Relaxed structures: Hf6BGe2

In Hf6BGe2, one Hf atom in 18 (14-fold site) was replaced by Sc, Ta or W. All runs used one cell of 27 atoms, in which the atoms and the lattice relaxed.

Hf6BGe2 (P31m), relaxed in r2SCAN+D3(BJ)-ATM:
{"group": "P31m", "cell": {"a": 7.257, "c": 3.562}, "sites": [["B", "1a", 0, 0, 0.4999], ["Ge", "2b", "1/3", "2/3", 0.0002], ["Hf", "3c", 0, 0.4029, 0.4999], ["Hf", "3c", 0, 0.7619, 0.9999]]}

Hf6BGe2 (P31m), relaxed in HSE06:
{"group": "P31m", "cell": {"a": 7.296, "c": 3.577}, "sites": [["B", "1a", 0, 0, 0.4999], ["Ge", "2b", "1/3", "2/3", 0.0003], ["Hf", "3c", 0, 0.4032, 0.4999], ["Hf", "3c", 0, 0.7626, 0.9999]]}

Hf6BGe2 (P31m), relaxed in HSE12s:
{"group": "P31m", "cell": {"a": 7.303, "c": 3.58}, "sites": [["B", "1a", 0, 0, 0.5001], ["Ge", "2b", "1/3", "2/3", 0.9997], ["Hf", "3c", 0, 0.2374, 0.0001], ["Hf", "3c", 0, 0.5964, 0.5001]]}

Sc substituting for Hf (14-fold site) in Hf6BGe2 (P31m), 1 in 18, relaxed in r2SCAN:
27
Lattice="-3.6411 -6.3063 3.5732 7.282 0.0001 3.5732 -3.6409 6.3063 3.5733" pbc="T T T"
Hf -1.475 -2.547 1.799
B -0.015 0.025 1.794
Hf 2.943 0.003 1.799
Hf -1.457 2.523 1.784
Hf -2.774 -4.816 3.568
Ge -3.646 -2.106 3.578
Hf 0.862 -1.494 3.582
Hf -1.735 -0.003 3.573
Hf 5.557 -0.006 3.568
Hf 0.871 1.501 3.573
Ge -3.638 2.104 3.575
Ge 3.647 2.104 3.578
Ge -0.003 4.202 3.575
Sc -2.772 4.802 3.57
Hf 2.173 -3.764 5.357
Hf -1.471 -2.546 5.356
Hf -4.332 0.001 5.351
B -0.006 0.011 5.362
Hf 2.94 0.001 5.356
Hf -1.46 2.529 5.365
Hf 2.165 3.753 5.351
Hf 0.862 -1.493 7.141
Ge -3.641 2.104 7.142
Ge -0.001 4.205 7.142
Hf -1.733 -0.003 7.15
Hf 0.869 1.5 7.15
B -0.013 0.022 8.924

Sc substituting for Hf (14-fold site) in Hf6BGe2 (P31m), 1 in 18, relaxed in PBEsol:
27
Lattice="-3.6166 -6.2612 3.5442 7.2306 0.0014 3.5442 -3.6142 6.2599 3.5444" pbc="T T T"
Hf -1.465 -2.525 1.785
B -0.014 0.025 1.779
Hf 2.919 0.006 1.785
Hf -1.443 2.5 1.772
Hf -2.753 -4.78 3.538
Hf 0.858 -1.486 3.549
Hf -1.726 -0.004 3.546
Hf 5.516 -0.005 3.538
Hf 0.867 1.493 3.546
Ge -3.612 2.092 3.545
Ge -0.006 4.174 3.545
Sc -2.75 4.764 3.541
Ge -3.621 -2.093 3.551
Ge 3.623 2.089 3.551
Hf 2.159 -3.74 5.314
Hf -1.457 -2.525 5.313
Hf -4.306 0.003 5.306
B -0.005 0.008 5.319
Hf 2.915 -0.001 5.313
Hf -1.448 2.508 5.318
Hf 2.151 3.731 5.306
Hf 0.857 -1.485 7.087
Hf -1.725 -0.003 7.091
Hf 0.865 1.493 7.091
Ge -3.615 2.088 7.084
Ge 0 4.174 7.084
B -0.012 0.021 8.851

Sc substituting for Hf (14-fold site) in Hf6BGe2 (P31m), 1 in 18, relaxed in HSE06:
27
Lattice="-3.6502 -6.3238 3.5765 7.3017 -0.0007 3.5765 -3.6514 6.3244 3.5763" pbc="T T T"
Hf -1.476 -2.556 1.8
B -0.013 0.022 1.795
Hf 2.951 0 1.8
Hf -1.463 2.534 1.786
Hf -2.783 -4.833 3.571
Ge -3.656 -2.111 3.581
Hf 0.863 -1.495 3.588
Hf -1.735 -0.003 3.574
Hf 5.577 -0.006 3.571
Hf 0.87 1.501 3.574
Ge -3.648 2.108 3.579
Ge 3.656 2.11 3.581
Ge -0.001 4.214 3.579
Sc -2.785 4.824 3.573
Hf 2.178 -3.773 5.36
Hf -1.476 -2.554 5.36
Hf -4.343 0 5.357
B -0.007 0.012 5.367
Hf 2.95 0.001 5.36
Hf -1.466 2.54 5.37
Hf 2.172 3.761 5.357
Hf 0.863 -1.494 7.145
Ge -3.652 2.11 7.148
Ge -0.001 4.218 7.148
Hf -1.732 -0.002 7.158
Hf 0.868 1.499 7.158
B -0.012 0.02 8.933

Ta substituting for Hf (14-fold site) in Hf6BGe2 (P31m), 1 in 18, relaxed in r2SCAN:
27
Lattice="-3.617 -6.2751 3.5702 7.2429 -0.0052 3.5702 -3.6255 6.2795 3.5693" pbc="T T T"
Hf -1.426 -2.51 1.771
B 0.036 -0.062 1.772
Hf 2.887 -0.02 1.771
Hf -1.478 2.56 1.795
Hf -2.762 -4.783 3.572
Ge -3.613 -2.085 3.564
Hf 0.867 -1.502 3.581
Hf -1.724 0.008 3.56
Hf 5.524 0.001 3.572
Hf 0.855 1.497 3.56
Ge -3.622 2.112 3.575
Ge 3.612 2.086 3.564
Ge -0.018 4.193 3.575
Ta -2.767 4.793 3.572
Hf -1.471 2.548 5.342
Hf 2.163 -3.747 5.358
Hf -1.467 -2.525 5.354
Hf -4.359 -0.016 5.371
B -0.005 0.008 5.353
Hf 2.92 0.008 5.354
Hf 2.193 3.767 5.371
Hf 0.866 -1.5 7.125
Hf -1.727 0.004 7.147
Hf 0.86 1.498 7.147
Ge -3.629 2.089 7.139
Ge 0.005 4.187 7.139
B 0.034 -0.059 8.938

Ta substituting for Hf (14-fold site) in Hf6BGe2 (P31m), 1 in 18, relaxed in PBEsol:
27
Lattice="-3.5949 -6.2363 3.5398 7.1983 -0.0049 3.5398 -3.6029 6.2404 3.5388" pbc="T T T"
Hf -1.414 -2.49 1.756
B 0.037 -0.063 1.757
Hf 2.864 -0.02 1.756
Hf -1.467 2.541 1.778
Hf -2.745 -4.751 3.542
Ge -0.005 -4.164 3.54
Ge -3.589 -2.072 3.533
Ge 3.609 -2.078 3.54
Hf -1.715 0.009 3.529
Hf 5.487 0.002 3.542
Hf 0.85 1.49 3.529
Ge -3.6 2.098 3.545
Ge 3.589 2.072 3.533
Ge -0.017 4.167 3.545
Ta -2.748 4.76 3.542
Hf 0.864 -1.496 3.551
Hf 2.152 -3.727 5.313
Hf -1.456 -2.504 5.309
Hf -4.337 -0.016 5.325
B -0.004 0.007 5.307
Hf 2.896 0.009 5.309
Hf -1.46 2.528 5.299
Hf 2.182 3.748 5.325
Hf 0.863 -1.494 7.063
Hf -1.718 0.004 7.087
Hf 0.855 1.49 7.087
B 0.035 -0.061 8.863

Ta substituting for Hf (14-fold site) in Hf6BGe2 (P31m), 1 in 18, relaxed in HSE06:
27
Lattice="-3.6254 -6.2896 3.5744 7.2596 -0.0051 3.5744 -3.6337 6.2938 3.5733" pbc="T T T"
Hf -1.431 -2.518 1.774
B 0.038 -0.065 1.774
Hf 2.897 -0.02 1.774
Hf -1.483 2.568 1.797
Hf -2.77 -4.799 3.576
Ge -3.621 -2.091 3.568
Hf 0.867 -1.502 3.587
Hf -1.725 0.008 3.565
Hf 5.541 0 3.576
Hf 0.855 1.498 3.565
Ge -3.631 2.12 3.579
Ge 3.621 2.091 3.568
Ge -0.021 4.205 3.579
Ta -2.776 4.808 3.576
Hf -1.476 2.556 5.348
Hf 2.167 -3.754 5.365
Hf -1.473 -2.533 5.36
Hf -4.366 -0.017 5.377
B -0.005 0.008 5.36
Hf 2.93 0.009 5.36
Hf 2.197 3.773 5.377
Hf 0.866 -1.5 7.132
Ge -3.637 2.094 7.148
Ge 0.005 4.196 7.148
Hf -1.728 0.004 7.154
Hf 0.861 1.499 7.154
B 0.036 -0.061 8.949

W substituting for Hf (14-fold site) in Hf6BGe2 (P31m), 1 in 18, relaxed in r2SCAN:
27
Lattice="-3.5964 -6.2564 3.5659 7.2164 -0.0136 3.5659 -3.6188 6.2679 3.5635" pbc="T T T"
Hf -1.385 -2.489 1.759
B 0.066 -0.114 1.764
Hf 2.848 -0.045 1.759
Hf -1.49 2.58 1.8
Hf -1.718 0.014 3.541
Hf 0.847 1.495 3.541
Hf -2.755 -4.762 3.571
Ge -3.592 -2.072 3.554
Hf 0.869 -1.505 3.596
Hf 5.502 0.005 3.571
Ge -3.615 2.114 3.578
Ge 3.59 2.075 3.554
Ge -0.023 4.188 3.578
W -2.764 4.787 3.566
Hf -1.471 -2.516 5.342
B -0.014 0.024 5.344
Hf 2.914 0.016 5.342
Hf -1.475 2.554 5.325
Hf 2.158 -3.737 5.354
Hf -4.373 -0.036 5.381
Hf 2.217 3.769 5.381
Hf 0.865 -1.498 7.095
Hf -1.724 0.007 7.148
Hf 0.856 1.497 7.148
Ge -3.625 2.083 7.125
Ge 0.008 4.181 7.125
B 0.059 -0.102 8.935

W substituting for Hf (14-fold site) in Hf6BGe2 (P31m), 1 in 18, relaxed in PBEsol:
27
Lattice="-3.5751 -6.2176 3.5358 7.1722 -0.0127 3.5358 -3.596 6.2284 3.5336" pbc="T T T"
Hf -1.374 -2.468 1.744
B 0.065 -0.113 1.747
Hf 2.825 -0.044 1.744
Hf -1.478 2.559 1.781
Hf -2.738 -4.731 3.54
Ge -3.568 -2.058 3.522
Hf -1.71 0.016 3.511
Hf 5.466 0.006 3.54
Hf 0.841 1.489 3.511
Ge -3.59 2.102 3.548
Ge 3.566 2.061 3.522
Ge -0.025 4.16 3.548
W -2.745 4.754 3.538
Hf 0.866 -1.5 3.565
Hf 2.146 -3.716 5.309
Hf -1.459 -2.495 5.298
Hf -4.351 -0.034 5.334
B -0.014 0.024 5.299
Hf 2.89 0.016 5.298
Hf -1.462 2.533 5.284
Hf 2.205 3.751 5.334
Hf 0.862 -1.494 7.035
Hf -1.715 0.008 7.089
Hf 0.851 1.489 7.089
Ge -3.604 2.07 7.066
Ge 0.009 4.156 7.066
B 0.061 -0.106 8.863

W substituting for Hf (14-fold site) in Hf6BGe2 (P31m), 1 in 18, relaxed in r2SCAN+D3(BJ)-ATM:
27
Lattice="-3.587 -6.2395 3.5543 7.197 -0.0133 3.5543 -3.6089 6.2508 3.5519" pbc="T T T"
Hf -1.383 -2.483 1.754
B 0.065 -0.113 1.758
Hf 2.841 -0.044 1.754
Hf -1.485 2.573 1.793
Ge -3.583 -2.066 3.542
Hf -1.715 0.014 3.529
Hf 0.845 1.492 3.529
Ge 3.581 2.07 3.542
Hf -2.747 -4.749 3.559
Hf 0.867 -1.502 3.584
Hf 5.486 0.005 3.559
Ge -3.604 2.108 3.566
Ge -0.024 4.176 3.566
W -2.755 4.772 3.555
Hf 2.151 -3.726 5.336
Hf -1.467 -2.509 5.325
B -0.014 0.025 5.327
Hf 2.907 0.016 5.325
Hf -1.47 2.546 5.309
Hf -4.359 -0.035 5.362
Hf 2.21 3.758 5.362
Hf 0.863 -1.495 7.072
Hf -1.72 0.007 7.125
Hf 0.854 1.494 7.125
Ge -3.615 2.078 7.101
Ge 0.008 4.17 7.101
B 0.059 -0.102 8.906

W substituting for Hf (14-fold site) in Hf6BGe2 (P31m), 1 in 18, relaxed in HSE06:
27
Lattice="-3.6023 -6.2687 3.5716 7.23 -0.0147 3.5716 -3.6262 6.2808 3.5686" pbc="T T T"
Hf -1.386 -2.496 1.763
B 0.067 -0.116 1.768
Hf 2.855 -0.047 1.763
Hf -1.492 2.584 1.8
Hf -1.719 0.014 3.546
Hf 0.847 1.496 3.546
Hf -2.76 -4.776 3.576
Ge -3.599 -2.077 3.559
Hf 0.868 -1.503 3.606
Hf 5.517 0.002 3.576
Ge -3.621 2.124 3.583
Ge 3.598 2.079 3.559
Ge -0.029 4.198 3.583
W -2.772 4.801 3.572
Hf -1.478 -2.523 5.349
Hf 2.924 0.018 5.349
Hf -1.477 2.558 5.335
Hf 2.161 -3.743 5.363
Hf -4.379 -0.039 5.389
B -0.016 0.028 5.353
Hf 2.223 3.773 5.389
Hf 0.864 -1.497 7.101
Ge -3.631 2.088 7.135
Ge 0.007 4.188 7.135
Hf -1.725 0.006 7.161
Hf 0.857 1.497 7.161
B 0.061 -0.106 8.948

W substituting for Hf (14-fold site) in Hf6BGe2 (P31m), 1 in 18, relaxed in HSE12s:
27
Lattice="-3.6044 -6.2733 3.5745 7.235 -0.0152 3.5745 -3.6292 6.2859 3.5715" pbc="T T T"
Hf -1.387 -2.498 1.763
B 0.068 -0.118 1.769
Hf 2.857 -0.048 1.763
Hf -1.494 2.588 1.802
Hf -1.72 0.015 3.55
Hf 0.847 1.497 3.55
Hf -2.762 -4.78 3.578
Ge -3.602 -2.078 3.562
Hf 0.869 -1.504 3.608
Hf 5.52 0.002 3.578
Ge -3.623 2.128 3.585
Ge 3.6 2.08 3.562
Ge -0.031 4.201 3.585
W -2.775 4.807 3.575
Hf -1.48 2.563 5.339
Hf 2.162 -3.744 5.367
Hf -1.479 -2.527 5.354
Hf -4.381 -0.038 5.394
B -0.016 0.027 5.357
Hf 2.928 0.017 5.354
Hf 2.224 3.775 5.394
Hf 0.865 -1.498 7.108
Ge -3.633 2.09 7.141
Ge 0.007 4.192 7.141
Hf -1.727 0.006 7.166
Hf 0.858 1.498 7.166
B 0.063 -0.109 8.956
